Relaxed structures: In0.5Ga0.5As/In0.375Al0.625As0.875Sb0.125 on InP(001)

Each layer is strained to the substrate's lattice, and an alloy is one quasirandom cell.

A superlattice of the two layers (Al15As46Ga12In21Sb2), relaxed in r2SCAN:
96
Lattice="8.3226 0 0 0 8.3226 0 0 0 35.1577" pbc="T T T"
Ga 4.169 4.172 0.613
Ga 8.306 4.174 0.603
Ga 4.173 8.31 0.631
In 8.305 8.316 0.623
As 2.076 4.159 1.938
As 6.237 4.234 2.006
As 2.186 0.01 2.052
As 6.132 8.239 2.119
Ga 6.2 6.199 3.519
In 2.123 2.124 3.577
In 6.206 2.113 3.572
In 2.113 6.207 3.561
As 8.202 6.239 4.948
As 0.002 2.075 5.088
As 4.276 6.136 5.069
As 4.167 2.19 5.208
Ga 4.206 4.206 6.605
In 8.285 4.201 6.592
In 4.2 8.285 6.603
In 8.276 8.275 6.599
As 2.186 4.271 8.012
As 6.142 4.167 8.13
As 2.076 8.212 8.126
As 6.239 0.005 8.243
In 2.113 2.114 9.533
Ga 2.118 6.205 9.524
Ga 6.211 6.214 9.538
Ga 6.203 2.12 9.555
As 0.001 6.142 10.844
As 8.215 2.187 10.956
As 4.166 6.239 10.95
As 4.264 2.078 11.061
Ga 4.194 4.197 12.367
Ga 8.28 4.205 12.352
Ga 4.203 8.282 12.381
In 8.285 8.287 12.372
As 2.075 4.168 13.652
As 2.188 -0.001 13.764
As 6.237 4.271 13.789
As 6.136 8.208 13.899
In 2.122 2.122 15.28
In 6.207 2.112 15.305
In 2.113 6.206 15.29
Ga 6.2 6.203 15.332
As 8.236 6.238 16.728
As 0.015 2.076 16.803
As 4.239 6.126 16.847
As 4.153 2.187 16.92
Al 4.171 4.17 18.347
In 8.321 4.174 18.345
In 4.165 8.303 18.343
In 8.321 8.301 18.344
As 2.193 4.172 19.834
As 6.137 4.156 19.82
As 6.243 0.009 19.927
As 2.083 8.319 19.948
Al 6.219 2.111 21.219
Al 2.116 6.214 21.243
Al 6.219 6.216 21.185
Al 2.117 2.115 21.257
As 8.298 6.137 22.503
As 8.3 2.184 22.558
As 4.201 6.241 22.611
As 4.2 2.083 22.665
Al 4.262 4.189 24.012
Al 8.218 4.189 23.996
Al 4.264 8.295 24.012
In 8.248 8.296 24.022
Sb 2.074 4.253 25.476
As 6.242 4.261 25.474
Sb 2.191 8.24 25.603
As 6.138 8.224 25.582
In 6.206 2.113 27.019
Al 6.21 6.209 27.022
In 2.112 2.13 27.215
Al 2.105 6.199 27.22
As 8.276 6.234 28.439
As 4.206 6.125 28.548
As 8.267 2.079 28.624
As 4.218 2.186 28.732
Al 4.188 4.197 30.113
In 8.295 4.203 30.121
In 4.184 8.277 30.11
In 8.296 8.272 30.113
As 2.19 4.18 31.574
As 6.128 4.188 31.619
As 2.08 8.312 31.685
As 6.24 8.305 31.728
Al 2.112 2.115 32.986
Al 6.213 2.115 32.988
Al 2.111 6.214 32.991
Al 6.211 6.216 33.022
As 8.314 2.185 34.299
As 0.006 6.142 34.294
As 4.173 2.08 34.402
As 4.154 6.244 34.4
